Relaxed crystal structures

LiSc2Au3 (P-3m1), relaxed in r2SCAN:
{"group": "P-3m1", "cell": {"a": 4.692, "c": 11.442}, "sites": [["Li", "2d", "1/3", "2/3", 0.1696], ["Sc", "1a", 0, 0, 0], ["Sc", "1b", 0, 0, 0.5], ["Sc", "2d", "1/3", "2/3", 0.6804], ["Au", "2c", 0, 0, 0.2487], ["Au", "2d", "1/3", "2/3", 0.4273], ["Au", "2d", "1/3", "2/3", 0.9264]]}

LiSc2Au3 (P4/mmm), relaxed in r2SCAN:
{"group": "P4/mmm", "cell": {"a": 3.333, "c": 9.685}, "sites": [["Li", "1a", 0, 0, 0], ["Sc", "2g", 0, 0, 0.3201], ["Au", "2h", 0.5, 0.5, 0.1514], ["Au", "1d", 0.5, 0.5, 0.5]]}
